Relaxed structures from a DFT study of these cases:
- the reaction O-H* + MoO2Cl2 → O-MoO2Cl* + HCl at a full inhibitor layer of benzotriazole (bound by benzotriazole + OH* → C6H4N3* + H2O; 2.1 per nm²), less one molecule per cell, on amorphous SiO2 with 4.1 OH per nm²
- MoO2Cl2 adsorbed on a full inhibitor layer of benzotriazole (bound by benzotriazole + OH* → C6H4N3* + H2O; 2.1 per nm²), less one molecule per cell, on amorphous SiO2 with 4.1 OH per nm²
- the reaction [C6H4N3]* + MoO2Cl2 → Cl* + [C6H4N3]MoO2Cl at a full inhibitor layer of benzotriazole (bound by benzotriazole + OH* → C6H4N3* + H2O; 2.1 per nm²), less one molecule per cell, on amorphous SiO2 with 4.1 OH per nm²
- the reaction [C6H4N3]* + MoO2Cl2 → Cl* + [C6H4N3]MoO2Cl at a full inhibitor layer of benzotriazole (bound by benzotriazole + OH* → C6H4N3* + H2O; 2.1 per nm²) on amorphous SiO2 with 4.1 OH per nm²
- the reaction O-H* + MoO2Cl2 → O-MoO2Cl* + HCl at a full inhibitor layer of benzotriazole (bound by benzotriazole + OH* → C6H4N3* + H2O; 2.1 per nm²) on amorphous SiO2 with 4.1 OH per nm²
- MoO2Cl2 adsorbed on a full inhibitor layer of benzotriazole (bound by benzotriazole + OH* → C6H4N3* + H2O; 2.1 per nm²) on amorphous SiO2 with 4.1 OH per nm²

They can include metastable forms and reference structures, such as a clean host or a free molecule. Learned potentials proposed many of the starting structures, and made any amorphous part.

A slab (C18Cl2H21MoN9O59Si29), relaxed in r2SCAN+rVV10 with the first 34 atoms held:
139
Lattice="12.0481 0 0 -0.1842 12.0409 0 0 0 27.5" pbc="T T F"
H 6.495 8.504 6
H 1.397 2.37 6.221
H 5.891 4.253 6.189
H 11.44 11.547 6.235
O 0.269 11.591 6.618
O 0.771 2.226 6.933
O 8.161 3.645 7.092
H 10.633 4.226 7.212
Si 6.606 3.958 7.436
Si 6.571 8.685 7.449
Si 0.771 0.764 7.654
O 7.192 10.182 7.743
H 2.94 4.14 7.884
Si 9.444 3.98 8.027
O 5.941 2.668 8.148
O 7.549 7.546 8.092
O 5.076 8.57 8.086
O 2.237 0.405 8.21
O 6.488 5.182 8.481
O 9.145 0.083 8.704
O 11.695 0.874 8.784
O 9.067 5.368 8.81
O 3.884 10.753 8.875
O 9.703 2.679 8.951
Si 7.654 6.183 8.968
Si 7.948 10.878 9
Si 3.326 0.06 9.347
Si 10.2 1.178 9.301
Si 4.285 9.267 9.312
O 8.806 9.659 9.647
O 2.968 8.441 9.835
O 6.863 11.426 10.101
O 5.329 9.28 10.562
O 2.308 11.819 10.685
Si 2.994 4.294 9.333
O 2.971 5.887 9.493
O 4.473 1.165 9.662
Si 5.358 2.521 9.669
O 4.37 3.749 9.985
O 1.783 3.574 10.138
O 7.307 6.45 10.526
Si 2.837 7.031 10.595
O 6.516 2.641 10.822
O 10.329 1.099 10.904
Si 9.219 9.464 11.203
O 1.41 6.834 11.338
O 10.725 9.954 11.419
O 11.719 3.278 11.571
O 4.135 7.036 11.586
Si 1.29 3.322 11.666
O 9.006 7.957 11.732
Si 7.117 11.459 11.711
O 9.031 3.165 11.824
Si 10.451 2.353 11.931
Si 4.954 8.412 11.917
Si 7.591 2.426 12.019
Si 7.646 7.105 11.957
Si 2 0.308 12.125
O 7.925 0.853 12.053
O 8.224 10.369 12.086
O 1.958 1.936 12.215
O 0.314 11.825 12.286
O 6.399 7.997 12.514
O 1.704 4.59 12.61
Si 11.483 10.556 12.71
Si 1.18 6.12 12.787
O 3.95 9.266 12.85
O 5.897 11.239 12.755
O 7.919 5.994 13.096
O 0.365 9.334 13.202
O 11.69 6.159 13.349
O 2.736 11.641 13.255
O 10.744 1.776 13.408
O 7.103 2.722 13.551
O 1.941 7.156 13.798
O 10.403 11.152 13.775
Si 3.33 10.297 13.94
Si 1.165 8.499 14.338
Si 10.294 0.58 14.381
Si 5.952 11.192 14.407
Si 8.417 5.947 14.626
O 8.769 0.865 14.767
Si 7.413 1.742 14.819
Si 11.228 6.647 14.839
O 9.656 6.963 14.841
O 2.272 9.52 14.895
O 4.515 10.705 14.936
O 6.242 0.66 14.958
O 7.117 10.235 14.972
O 8.887 4.49 15.071
H 6.917 9.273 15.134
O 0.023 7.939 15.343
N 0.628 4.53 15.608
H 8.325 4.006 15.698
N 7.088 6.45 15.701
N 6.511 7.656 15.769
N 11.207 0.638 15.885
N 11.678 5.355 15.95
N 0.135 12.015 15.935
O 7.434 2.603 16.201
H 8.517 10.178 16.18
H 2.651 2.664 16.308
N 6.525 5.497 16.446
C 5.488 7.477 16.632
C 1.013 4.013 16.788
H 4.511 9.411 16.818
C 5.495 6.117 17.046
Cl 9.476 9.809 16.977
N 10.695 1.042 17.052
C 2.044 3.104 17.09
C 4.516 8.372 17.114
N 11.384 5.44 17.248
C 0.41 11.974 17.248
H 2.28 10.88 17.387
C 0.206 4.585 17.814
C 11.594 0.598 17.948
C 4.521 5.608 17.924
C 1.484 11.375 17.93
C 3.565 7.852 17.956
Mo 7.43 2.251 18.056
H 4.531 4.571 18.229
H 2.781 8.499 18.333
O 7.652 0.618 18.351
C 2.252 2.827 18.418
C 3.562 6.488 18.353
H 3.047 2.149 18.702
O 5.905 2.622 18.663
H 2.776 6.138 19.012
Cl 8.949 3.487 19.169
C 0.425 4.271 19.168
C 1.453 11.438 19.3
C 11.586 0.652 19.353
C 1.454 3.405 19.442
H 10.785 1.144 19.889
H 11.866 4.711 19.949
H 2.252 10.982 19.874
C 0.582 0.041 20.001
H 1.67 3.142 20.47
H 0.61 0.046 21.084

A slab (C18ClH20MoN9O59Si29), relaxed in r2SCAN+rVV10 with the first 34 atoms held:
137
Lattice="12.0481 0 0 -0.1842 12.0409 0 0 0 27.5" pbc="T T F"
H 6.495 8.504 6
H 1.397 2.37 6.221
H 5.891 4.253 6.189
H 11.44 11.547 6.235
O 0.269 11.591 6.618
O 0.771 2.226 6.933
O 8.161 3.645 7.092
H 10.633 4.226 7.212
Si 6.606 3.958 7.436
Si 6.571 8.685 7.449
Si 0.771 0.764 7.654
O 7.192 10.182 7.743
H 2.94 4.14 7.884
Si 9.444 3.98 8.027
O 5.941 2.668 8.148
O 7.549 7.546 8.092
O 5.076 8.57 8.086
O 2.237 0.405 8.21
O 6.488 5.182 8.481
O 9.145 0.083 8.704
O 11.695 0.874 8.784
O 9.067 5.368 8.81
O 3.884 10.753 8.875
O 9.703 2.679 8.951
Si 7.654 6.183 8.968
Si 7.948 10.878 9
Si 3.326 0.06 9.347
Si 10.2 1.178 9.301
Si 4.285 9.267 9.312
O 8.806 9.659 9.647
O 2.968 8.441 9.835
O 6.863 11.426 10.101
O 5.329 9.28 10.562
O 2.308 11.819 10.685
Si 2.995 4.294 9.334
O 2.97 5.887 9.49
O 4.472 1.165 9.663
Si 5.358 2.521 9.666
O 4.372 3.749 9.986
O 1.788 3.576 10.148
O 7.308 6.453 10.525
Si 2.841 7.03 10.594
O 6.526 2.643 10.806
O 10.329 1.093 10.905
Si 9.221 9.472 11.203
O 1.414 6.831 11.339
O 10.726 9.965 11.421
O 11.728 3.266 11.581
O 4.14 7.032 11.581
Si 1.299 3.316 11.676
O 9.01 7.963 11.73
Si 7.111 11.461 11.712
O 9.041 3.163 11.815
Si 10.456 2.346 11.935
Si 4.959 8.408 11.917
Si 7.594 2.437 12.008
Si 7.654 7.106 11.953
Si 2.011 0.302 12.133
O 7.911 0.859 12.07
O 8.224 10.375 12.081
O 1.972 1.933 12.223
O 0.321 11.827 12.307
O 6.402 7.989 12.519
O 1.702 4.588 12.623
Si 11.469 10.57 12.72
O 5.887 11.229 12.744
Si 1.181 6.121 12.789
O 3.95 9.252 12.852
O 7.946 5.988 13.081
O 0.337 9.342 13.229
O 2.754 11.633 13.257
O 10.738 1.772 13.416
O 11.692 6.155 13.358
O 7.098 2.773 13.526
O 1.935 7.162 13.8
O 10.366 11.164 13.767
Si 3.351 10.29 13.946
Si 1.164 8.506 14.344
Si 10.248 0.587 14.385
Si 5.965 11.215 14.401
Si 8.411 5.976 14.622
O 8.745 0.948 14.792
Si 7.365 1.787 14.797
Si 11.226 6.651 14.842
O 9.656 6.985 14.845
O 6.187 0.713 14.893
O 2.277 9.522 14.895
O 4.543 10.684 14.939
O 7.198 10.382 14.977
O 8.859 4.53 15.12
H 7.112 9.436 15.235
O 0.026 7.938 15.356
N 7.069 6.533 15.646
H 8.242 4.028 15.678
N 0.57 4.505 15.664
N 11.166 0.579 15.893
N 6.696 7.79 15.907
N 0.136 12.033 15.883
N 11.635 5.36 15.968
O 7.329 2.66 16.179
N 6.288 5.577 16.151
H 2.53 2.604 16.444
C 5.581 7.646 16.653
C 5.32 6.254 16.793
C 0.907 3.991 16.859
N 10.66 0.887 17.09
C 1.914 3.07 17.203
H 4.947 9.659 17.179
H 2.4 10.989 17.229
C 0.452 11.949 17.185
N 11.306 5.468 17.256
C 4.743 8.601 17.257
C 4.201 5.78 17.499
H 4.01 4.721 17.6
C 1.587 11.405 17.812
C 11.612 0.465 17.942
C 0.089 4.598 17.857
C 3.65 8.117 17.933
Mo 7.142 2.34 18.025
C 3.375 6.728 18.045
O 7.148 0.694 18.339
H 2.963 8.814 18.399
C 2.093 2.824 18.541
O 5.642 2.908 18.532
H 2.49 6.413 18.586
H 2.876 2.147 18.857
Cl 8.755 3.379 19.206
C 0.267 4.304 19.221
C 1.597 11.423 19.184
C 11.648 0.476 19.347
C 1.28 3.433 19.535
H 2.449 11.016 19.717
H 10.834 0.897 19.923
C 0.524 11.966 19.941
H 11.697 4.768 19.978
H 1.472 3.19 20.574
H 0.594 11.945 21.022

A slab (C18Cl2H21MoN9O59Si29), relaxed in r2SCAN+rVV10 with the first 34 atoms held:
139
Lattice="12.0481 0 0 -0.1842 12.0409 0 0 0 27.5" pbc="T T F"
H 6.495 8.504 6
H 1.397 2.37 6.221
H 5.891 4.253 6.189
H 11.44 11.547 6.235
O 0.269 11.591 6.618
O 0.771 2.226 6.933
O 8.161 3.645 7.092
H 10.633 4.226 7.212
Si 6.606 3.958 7.436
Si 6.571 8.685 7.449
Si 0.771 0.764 7.654
O 7.192 10.182 7.743
H 2.94 4.14 7.884
Si 9.444 3.98 8.027
O 5.941 2.668 8.148
O 7.549 7.546 8.092
O 5.076 8.57 8.086
O 2.237 0.405 8.21
O 6.488 5.182 8.481
O 9.145 0.083 8.704
O 11.695 0.874 8.784
O 9.067 5.368 8.81
O 3.884 10.753 8.875
O 9.703 2.679 8.951
Si 7.654 6.183 8.968
Si 7.948 10.878 9
Si 3.326 0.06 9.347
Si 10.2 1.178 9.301
Si 4.285 9.267 9.312
O 8.806 9.659 9.647
O 2.968 8.441 9.835
O 6.863 11.426 10.101
O 5.329 9.28 10.562
O 2.308 11.819 10.685
Si 3.004 4.296 9.33
O 2.988 5.891 9.477
O 4.466 1.166 9.658
Si 5.356 2.517 9.661
O 4.376 3.75 9.985
O 1.795 3.585 10.146
O 7.305 6.464 10.517
Si 2.844 7.026 10.586
O 6.53 2.625 10.78
O 10.344 1.111 10.903
Si 9.216 9.497 11.214
O 1.408 6.787 11.32
O 10.695 10.026 11.52
O 11.727 3.302 11.559
O 4.136 7.035 11.582
Si 1.3 3.309 11.667
O 9.026 7.978 11.716
Si 7.109 11.484 11.714
O 9.019 3.189 11.768
Si 10.439 2.389 11.906
Si 7.677 7.111 11.936
Si 4.972 8.404 11.919
Si 7.582 2.447 12
Si 2.019 0.285 12.144
O 7.929 0.872 12.07
O 8.196 10.372 12.089
O 1.95 1.917 12.212
O 0.349 11.789 12.403
O 6.414 7.963 12.522
O 1.74 4.561 12.64
O 5.882 11.247 12.737
Si 1.225 6.099 12.787
O 3.984 9.25 12.868
Si 11.404 10.617 12.85
O 8.036 5.973 13.021
O 2.796 11.635 13.251
O 10.708 1.855 13.392
O 0.175 9.337 13.425
O 7.033 2.82 13.473
O 11.784 6.038 13.477
O 1.968 7.2 13.734
O 10.343 11.3 13.893
Si 3.39 10.298 13.957
Si 1.177 8.486 14.375
Si 5.992 11.272 14.393
Si 10.231 0.762 14.472
Si 8.535 5.864 14.535
Si 7.303 1.953 14.849
O 6.214 0.761 14.857
O 8.726 1.148 14.875
O 8.93 4.35 14.859
O 9.754 6.867 14.918
O 2.297 9.515 14.873
O 4.585 10.696 14.944
Si 11.328 6.543 14.958
O 7.241 10.457 14.982
H 7.224 9.498 15.143
O 0.181 7.786 15.468
N 7.185 6.4 15.565
H 9.379 4.273 15.737
N 6.267 5.497 15.919
N 6.911 7.663 15.893
Cl 11.395 1.041 16.11
H 6.775 3.752 16.064
O 7.038 2.813 16.178
N 11.579 5.262 16.176
H 4.507 1.315 16.457
N 0.76 4.86 16.483
C 5.314 6.219 16.533
C 5.728 7.58 16.536
N 2.002 11.756 16.783
N 10.589 4.747 16.925
H 3.756 4.794 17.025
C 4.087 5.821 17.088
Cl 10.197 9.8 17.092
C 4.951 8.57 17.165
H 5.269 9.603 17.195
C 4.308 0.879 17.425
C 0.573 4.009 17.51
N 1.215 11.004 17.478
C 3.189 0.07 17.643
C 3.329 6.805 17.67
C 3.768 8.154 17.722
C 11.227 3.943 17.79
H 2.553 3.27 18.048
H 2.363 6.56 18.096
H 3.134 8.876 18.219
C 1.492 3.245 18.253
H 6.037 1.685 18.355
C 5.156 1.07 18.495
Mo 11.85 9.829 18.64
C 10.717 3.118 18.807
N 1.61 10.832 18.759
O 0.237 8.224 18.903
C 2.763 11.523 18.913
H 9.653 3.058 18.996
C 0.976 2.453 19.247
C 11.631 2.388 19.521
C 4.91 0.478 19.756
H 1.65 1.854 19.848
O 11.116 10.393 20.046
C 3.628 11.718 19.994
H 11.291 1.731 20.313
H 5.613 0.657 20.56
H 3.445 11.265 20.959

A slab (C12ClH17N6O57Si29), relaxed in r2SCAN+rVV10 with the first 34 atoms held:
122
Lattice="12.0481 0 0 -0.1842 12.0409 0 0 0 27.5" pbc="T T F"
H 6.495 8.504 6
H 1.397 2.37 6.221
H 5.891 4.253 6.189
H 11.44 11.547 6.235
O 0.269 11.591 6.618
O 0.771 2.226 6.933
O 8.161 3.645 7.092
H 10.633 4.226 7.212
Si 6.606 3.958 7.436
Si 6.571 8.685 7.449
Si 0.771 0.764 7.654
O 7.192 10.182 7.743
H 2.94 4.14 7.884
Si 9.444 3.98 8.027
O 5.941 2.668 8.148
O 7.549 7.546 8.092
O 5.076 8.57 8.086
O 2.237 0.405 8.21
O 6.488 5.182 8.481
O 9.145 0.083 8.704
O 11.695 0.874 8.784
O 9.067 5.368 8.81
O 3.884 10.753 8.875
O 9.703 2.679 8.951
Si 7.654 6.183 8.968
Si 7.948 10.878 9
Si 3.326 0.06 9.347
Si 10.2 1.178 9.301
Si 4.285 9.267 9.312
O 8.806 9.659 9.647
O 2.968 8.441 9.835
O 6.863 11.426 10.101
O 5.329 9.28 10.562
O 2.308 11.819 10.685
Si 3.005 4.295 9.332
O 3.002 5.891 9.474
O 4.471 1.163 9.659
Si 5.364 2.514 9.67
O 4.374 3.742 9.988
O 1.786 3.601 10.15
O 7.307 6.456 10.522
Si 2.854 7.025 10.581
O 6.522 2.623 10.814
O 10.336 1.101 10.904
Si 9.21 9.478 11.207
O 1.419 6.808 11.309
O 10.705 9.993 11.452
O 11.713 3.285 11.567
O 4.141 7.034 11.583
Si 1.283 3.323 11.668
O 9.018 7.962 11.728
Si 7.107 11.469 11.715
O 9.02 3.166 11.809
Si 10.439 2.36 11.929
Si 7.663 7.103 11.946
Si 4.966 8.408 11.918
Si 7.58 2.426 12.035
Si 2.004 0.304 12.129
O 7.93 0.853 12.071
O 8.198 10.358 12.085
O 1.952 1.935 12.209
O 0.323 11.82 12.339
O 6.407 7.973 12.518
O 1.692 4.583 12.639
O 5.878 11.241 12.741
Si 1.197 6.128 12.77
Si 11.429 10.597 12.762
O 3.96 9.254 12.857
O 7.984 5.966 13.051
O 11.709 6.166 13.348
O 0.265 9.351 13.296
O 2.754 11.642 13.253
O 10.736 1.803 13.408
O 7.067 2.767 13.533
O 1.947 7.195 13.754
O 10.35 11.216 13.816
Si 3.364 10.305 13.941
Si 1.166 8.51 14.344
Si 10.27 0.66 14.447
Si 5.981 11.24 14.401
Si 8.499 5.854 14.559
Si 11.266 6.619 14.847
O 6.249 0.709 14.91
O 8.769 1.03 14.856
Si 7.366 1.872 14.894
O 8.982 4.361 14.875
O 9.687 6.906 14.907
O 2.272 9.541 14.882
O 4.549 10.707 14.935
O 7.18 10.336 14.964
H 7.069 9.376 15.083
O 0.079 7.879 15.389
N 7.145 6.294 15.632
H 9.413 4.243 15.743
N 6.621 7.516 15.736
N 0.848 4.771 15.822
N 11.665 5.263 15.918
Cl 11.462 0.767 16.089
H 6.987 3.648 16.248
O 7.237 2.697 16.253
N 6.504 5.335 16.301
C 5.551 7.343 16.54
H 2.89 2.999 16.671
H 4.637 9.305 16.748
C 0.92 3.895 16.839
N 10.907 4.79 16.917
C 5.48 5.968 16.894
C 4.594 8.259 17.012
C 1.965 3.041 17.231
C 11.725 3.913 17.534
C 4.463 5.47 17.725
C 3.591 7.748 17.799
H 4.427 4.425 18.003
C 3.524 6.374 18.152
H 2.82 8.414 18.167
C 1.737 2.261 18.337
H 2.509 1.582 18.678
C 11.511 3.103 18.662
H 2.707 6.037 18.778
C 0.507 2.301 19.048
H 10.565 3.11 19.187
H 0.39 1.657 19.911

A molecule (C6ClH4MoN3O2), relaxed in r2SCAN+rVV10:
17
C6ClH4MoN3O2
C 1.226 1.176 1.958
C 1.936 1.826 0.923
C 1.684 1.572 -0.406
C 0.687 0.634 -0.693
N 0.222 0.185 -1.902
N -0.697 -0.673 -1.601
N -0.889 -0.838 -0.277
C -0.02 -0.016 0.354
C 0.241 0.248 1.7
H 1.467 1.418 2.985
H 2.698 2.546 1.192
H 2.224 2.068 -1.201
H -0.304 -0.248 2.492
Mo -2.247 -2.122 -1.17
O -3.71 -1.624 -0.51
O -1.859 -3.605 -0.481
Cl -2.659 -2.546 -3.361

A slab (C12Cl2H18MoN6O60Si29), relaxed in r2SCAN+rVV10 with the first 34 atoms held:
128
Lattice="12.0481 0 0 -0.1842 12.0409 0 0 0 27.5" pbc="T T F"
H 6.495 8.504 6
H 1.397 2.37 6.221
H 5.891 4.253 6.189
H 11.44 11.547 6.235
O 0.269 11.591 6.618
O 0.771 2.226 6.933
O 8.161 3.645 7.092
H 10.633 4.226 7.212
Si 6.606 3.958 7.436
Si 6.571 8.685 7.449
Si 0.771 0.764 7.654
O 7.192 10.182 7.743
H 2.94 4.14 7.884
Si 9.444 3.98 8.027
O 5.941 2.668 8.148
O 7.549 7.546 8.092
O 5.076 8.57 8.086
O 2.237 0.405 8.21
O 6.488 5.182 8.481
O 9.145 0.083 8.704
O 11.695 0.874 8.784
O 9.067 5.368 8.81
O 3.884 10.753 8.875
O 9.703 2.679 8.951
Si 7.654 6.183 8.968
Si 7.948 10.878 9
Si 3.326 0.06 9.347
Si 10.2 1.178 9.301
Si 4.285 9.267 9.312
O 8.806 9.659 9.647
O 2.968 8.441 9.835
O 6.863 11.426 10.101
O 5.329 9.28 10.562
O 2.308 11.819 10.685
Si 3.011 4.303 9.329
O 3.007 5.898 9.466
O 4.464 1.166 9.655
Si 5.353 2.515 9.659
O 4.381 3.752 9.985
O 1.802 3.601 10.149
O 7.314 6.449 10.522
Si 2.847 7.025 10.581
O 6.514 2.601 10.795
O 10.336 1.116 10.902
Si 9.211 9.489 11.214
O 1.405 6.791 11.293
O 11.714 3.323 11.518
O 10.683 10.038 11.514
O 4.137 7.03 11.58
O 8.998 3.199 11.736
Si 1.286 3.331 11.662
O 9.03 7.969 11.713
Si 7.104 11.474 11.715
Si 10.428 2.419 11.87
Si 7.692 7.089 11.946
Si 4.978 8.394 11.918
Si 7.582 2.432 11.997
Si 2.001 0.294 12.136
O 7.937 0.858 12.091
O 8.179 10.352 12.09
O 1.926 1.93 12.208
O 0.327 11.806 12.387
O 6.418 7.94 12.521
O 1.697 4.582 12.645
O 5.874 11.252 12.739
Si 1.176 6.132 12.766
Si 11.396 10.623 12.845
O 3.993 9.245 12.871
O 8.068 5.953 13.031
O 2.777 11.636 13.242
O 10.683 1.902 13.363
O 11.723 6.115 13.399
O 0.156 9.35 13.422
O 7.065 2.795 13.491
O 1.934 7.219 13.722
Si 3.366 10.292 13.941
O 10.312 11.319 13.865
Si 10.258 0.78 14.422
Si 1.132 8.491 14.393
Si 5.978 11.237 14.395
Si 8.578 5.845 14.548
Si 7.343 1.91 14.842
O 6.278 0.718 14.881
O 9.01 4.333 14.875
O 9.759 6.865 14.939
O 2.265 9.534 14.866
O 4.552 10.713 14.938
O 8.809 1.205 14.972
Si 11.345 6.476 14.968
O 7.203 10.378 14.968
H 7.156 9.425 15.146
N 7.155 6.28 15.541
O 0.144 7.78 15.47
N 11.467 0.999 15.699
H 9.177 4.141 15.823
H 11.467 4.355 15.845
N 6.237 5.33 15.756
N 0.406 0.114 15.858
H 6.68 3.805 15.919
N 6.781 7.512 15.87
O 11.722 5.28 15.977
O 7.019 2.859 16.133
N 11.628 2.183 16.305
C 5.184 5.982 16.278
C 5.536 7.356 16.369
H 3.65 4.47 16.578
C 1.281 0.756 16.652
C 3.923 5.512 16.676
C 0.761 2.05 16.939
C 4.649 8.291 16.93
H 2.744 11.404 16.918
H 4.92 9.333 17.027
C 2.53 0.342 17.151
C 3.058 6.45 17.182
C 3.424 7.815 17.325
O 8.994 3.901 17.532
H 2.059 6.15 17.476
H 2.699 8.499 17.749
C 1.468 2.952 17.754
C 3.212 1.244 17.929
Cl 7.612 0.671 18.005
H 1.067 3.932 17.982
C 2.683 2.527 18.233
H 4.185 0.979 18.326
Mo 7.801 2.946 18.289
O 6.4 3.847 18.517
H 3.268 3.19 18.859
Cl 8.616 2.779 20.393

A slab (C12Cl2H18MoN6O60Si29), relaxed in r2SCAN+rVV10 with the first 34 atoms held:
128
Lattice="12.0481 0 0 -0.1842 12.0409 0 0 0 27.5" pbc="T T F"
H 6.495 8.504 6
H 1.397 2.37 6.221
H 5.891 4.253 6.189
H 11.44 11.547 6.235
O 0.269 11.591 6.618
O 0.771 2.226 6.933
O 8.161 3.645 7.092
H 10.633 4.226 7.212
Si 6.606 3.958 7.436
Si 6.571 8.685 7.449
Si 0.771 0.764 7.654
O 7.192 10.182 7.743
H 2.94 4.14 7.884
Si 9.444 3.98 8.027
O 5.941 2.668 8.148
O 7.549 7.546 8.092
O 5.076 8.57 8.086
O 2.237 0.405 8.21
O 6.488 5.182 8.481
O 9.145 0.083 8.704
O 11.695 0.874 8.784
O 9.067 5.368 8.81
O 3.884 10.753 8.875
O 9.703 2.679 8.951
Si 7.654 6.183 8.968
Si 7.948 10.878 9
Si 3.326 0.06 9.347
Si 10.2 1.178 9.301
Si 4.285 9.267 9.312
O 8.806 9.659 9.647
O 2.968 8.441 9.835
O 6.863 11.426 10.101
O 5.329 9.28 10.562
O 2.308 11.819 10.685
Si 2.996 4.296 9.332
O 2.989 5.891 9.474
O 4.471 1.164 9.659
Si 5.356 2.52 9.665
O 4.367 3.746 9.985
O 1.783 3.594 10.151
O 7.304 6.462 10.517
Si 2.851 7.025 10.584
O 6.517 2.642 10.805
O 10.337 1.104 10.902
Si 9.211 9.486 11.211
O 1.422 6.806 11.32
O 10.7 10.002 11.477
O 11.716 3.29 11.575
O 4.146 7.03 11.577
Si 1.289 3.317 11.673
O 9.02 7.972 11.721
Si 7.1 11.471 11.716
O 9.019 3.167 11.81
Si 10.441 2.366 11.922
Si 7.675 7.101 11.943
Si 4.972 8.4 11.918
O 7.923 0.861 12.046
Si 7.576 2.432 12.016
Si 2.008 0.293 12.135
O 8.2 10.371 12.093
O 1.947 1.924 12.213
O 0.333 11.792 12.336
O 6.414 7.963 12.519
O 1.713 4.571 12.643
Si 1.201 6.116 12.778
Si 11.467 10.559 12.783
O 5.877 11.262 12.755
O 3.977 9.246 12.866
O 8.027 5.955 13.019
O 0.287 9.297 13.286
O 2.765 11.631 13.252
O 10.743 1.775 13.39
O 11.738 6.129 13.384
O 7.042 2.746 13.521
O 1.972 7.16 13.773
Si 3.353 10.286 13.946
O 10.435 11.18 13.894
Si 10.249 0.628 14.398
Si 1.168 8.466 14.366
Si 5.955 11.233 14.415
Si 8.595 5.774 14.505
O 8.732 0.937 14.741
O 9.114 4.262 14.659
Si 7.373 1.813 14.832
O 6.211 0.711 14.939
Si 11.334 6.504 14.933
O 9.737 6.828 14.938
O 2.266 9.521 14.882
O 7.163 10.329 14.961
O 4.53 10.699 14.951
H 7.069 9.371 15.081
O 0.097 7.841 15.415
H 9.539 4.058 15.506
N 7.193 6.089 15.569
N 6.657 7.297 15.725
N 0.398 0.6 15.812
O 11.737 5.23 15.839
N 11.162 0.919 15.896
N 6.443 5.074 16.007
O 7.46 2.672 16.207
H 7.057 3.613 16.166
C 5.472 7.055 16.328
C 5.334 5.651 16.497
H 4.563 9.005 16.642
H 3.068 0.68 16.723
H 11.342 5.086 16.707
C 0.971 1.238 16.845
C 4.462 7.935 16.753
N 10.83 1.745 16.909
C 4.181 5.082 17.06
H 4.075 4.011 17.172
C 2.315 1.244 17.259
C 3.337 7.363 17.294
C 3.194 5.956 17.438
C 12.01 1.962 17.538
H 2.525 8 17.62
Cl 8.188 0.035 17.672
Cl 9.366 4.441 17.81
H 2.273 5.567 17.856
Mo 8.589 2.211 18.276
C 2.61 1.995 18.368
H 3.628 2.028 18.739
C 0.29 2.73 18.672
O 7.139 2.653 18.993
C 1.608 2.73 19.057
H 11.589 3.279 19.222
O 9.612 1.956 19.581
H 1.892 3.304 19.93

A slab (C12H18N6O58Si29), relaxed in r2SCAN+rVV10 with the first 34 atoms held:
123
Lattice="12.0481 0 0 -0.1842 12.0409 0 0 0 27.5" pbc="T T F"
H 6.495 8.504 6
H 1.397 2.37 6.221
H 5.891 4.253 6.189
H 11.44 11.547 6.235
O 0.269 11.591 6.618
O 0.771 2.226 6.933
O 8.161 3.645 7.092
H 10.633 4.226 7.212
Si 6.606 3.958 7.436
Si 6.571 8.685 7.449
Si 0.771 0.764 7.654
O 7.192 10.182 7.743
H 2.94 4.14 7.884
Si 9.444 3.98 8.027
O 5.941 2.668 8.148
O 7.549 7.546 8.092
O 5.076 8.57 8.086
O 2.237 0.405 8.21
O 6.488 5.182 8.481
O 9.145 0.083 8.704
O 11.695 0.874 8.784
O 9.067 5.368 8.81
O 3.884 10.753 8.875
O 9.703 2.679 8.951
Si 7.654 6.183 8.968
Si 7.948 10.878 9
Si 3.326 0.06 9.347
Si 10.2 1.178 9.301
Si 4.285 9.267 9.312
O 8.806 9.659 9.647
O 2.968 8.441 9.835
O 6.863 11.426 10.101
O 5.329 9.28 10.562
O 2.308 11.819 10.685
Si 3.015 4.296 9.326
O 3.018 5.893 9.453
O 4.465 1.165 9.652
Si 5.359 2.512 9.668
O 4.382 3.749 9.985
O 1.802 3.595 10.143
O 7.307 6.446 10.524
Si 2.854 7.019 10.566
O 6.497 2.595 10.828
O 10.337 1.119 10.899
Si 9.2 9.482 11.22
O 1.405 6.781 11.263
O 11.708 3.325 11.513
O 10.675 10.016 11.541
O 4.135 7.028 11.576
O 8.981 3.211 11.715
Si 1.281 3.319 11.654
O 9.011 7.961 11.721
Si 7.105 11.483 11.714
Si 10.408 2.431 11.854
Si 7.662 7.096 11.949
Si 4.963 8.4 11.914
Si 7.578 2.43 12.029
Si 1.993 0.283 12.137
O 7.95 0.858 12.089
O 8.172 10.352 12.089
O 1.913 1.918 12.206
O 0.32 11.792 12.389
O 6.402 7.963 12.516
O 1.707 4.571 12.632
Si 1.185 6.12 12.731
O 5.863 11.271 12.726
O 3.967 9.248 12.855
Si 11.388 10.614 12.866
O 7.982 5.973 13.068
O 10.633 1.918 13.348
O 11.727 6.095 13.348
O 2.75 11.622 13.259
O 7.111 2.781 13.539
O 0.154 9.349 13.46
O 1.937 7.201 13.697
Si 3.363 10.282 13.949
O 10.326 11.328 13.893
Si 10.276 0.8 14.431
Si 1.139 8.461 14.395
Si 5.992 11.242 14.381
Si 8.535 5.879 14.567
O 6.32 0.701 14.904
Si 7.37 1.922 14.93
O 8.932 4.359 14.914
Si 11.332 6.436 14.909
O 9.761 6.873 14.89
O 2.284 9.49 14.881
O 7.204 10.349 14.927
O 4.565 10.704 14.921
O 8.844 1.182 15.03
H 7.131 9.383 15.042
O 0.161 7.701 15.455
N 11.616 1.094 15.587
H 11.78 4.249 15.598
H 9.609 4.267 15.6
N 0.125 2.317 15.699
N 7.205 6.367 15.658
N 6.755 7.616 15.77
O 11.519 5.152 15.871
N 0.327 0.079 15.996
C 1.34 2.068 16.22
O 7.057 2.743 16.262
H 6.969 3.719 16.277
H 2.35 4 16.302
C 1.459 0.664 16.418
N 6.579 5.461 16.41
C 2.423 2.932 16.473
C 5.755 7.525 16.67
C 2.646 0.092 16.91
C 3.588 2.343 16.898
H 4.996 9.547 16.911
H 4.478 2.943 17.04
C 3.696 0.946 17.128
C 5.643 6.165 17.07
H 2.544 11.064 17.057
C 4.911 8.512 17.209
H 4.652 0.556 17.454
C 4.68 5.755 18.01
C 3.968 8.089 18.112
H 4.605 4.725 18.329
C 3.853 6.73 18.507
H 3.29 8.811 18.55
H 3.092 6.463 19.229
